Crystal record: SrCaZn (P4/nmm)

SrCaZn was modelled from SrMgZn (P4/nmm; itself a constructed crystal) by replacing Mg by Ca.

Method
Structure relaxed by r2SCAN in our DFT code. Relaxed separately: the hybrid HSE06 (our DFT code), PBEsol (our DFT code) and the machine-learned potential PET-OMat-S.

Computing times, on virtual CPUs of a shared Intel Xeon server
Method | k-points | One run
r2SCAN (our DFT code) | 8×8×4 | 84 s on 1 CPU
PBEsol (our DFT code) | 8×8×4 | 54 s on 1 CPU
MS1 (VASP) | 8×8×4 | not given
r2SCAN+D4 (VASP) | 8×8×4 | not given
HSE06 (our DFT code) | 7×7×3 | 63 s on 4 CPUs
PET-OMat-S | n/a | under 1 s on 1 CPU
One run is the wall time to compute the 6-atom cell from scratch, at fixed geometry with those k-points, plus any analysis of its bands, orbitals and charges, which differs between methods.

HSE06 tends to make a metal's bands too wide and its moments too large, so a GGA is often nearer to measurement. The density of states is a broadened average over interpolated bands, and can be 20% or more from the value at the Fermi level itself.

Structure
{"space_group": "P4/nmm (No. 129, origin choice 1)", "abc_angstrom": [4.969, 4.969, 8.462], "angles": [90, 90, 90], "sites": [["Ca", "2a", 0, 0, 0], ["Zn", "2c", 0, 0.5, 0.2343], ["Sr", "2c", 0.5, 0, 0.3677]]}

Properties
Property | r2SCAN | HSE06 | PBEsol | PET-OMat-S
Formation energy (eV/atom) | −0.103 | −0.080 | −0.077 | −0.119
Volume per atom (Å³) | 34.82 | 36.30 | 33.24 | 35.39
Bulk modulus (GPa) | n/a | 21 | 23 | 20
Density of states at E_F (states/eV per atom) | 1.07 | 0.85 | 1.21 | n/a
Shear modulus (GPa) | n/a | 9 | 9 | 7
Debye temperature from elasticity (K) | n/a | 174 | 170 | 154
Highest phonon at Γ (cm⁻¹) | 210 | 207 | 212 | 204

It has no band gap in r2SCAN. It has none in HSE06 either.

Stability
At 0 K, r2SCAN finds no imaginary vibration at the zone centre.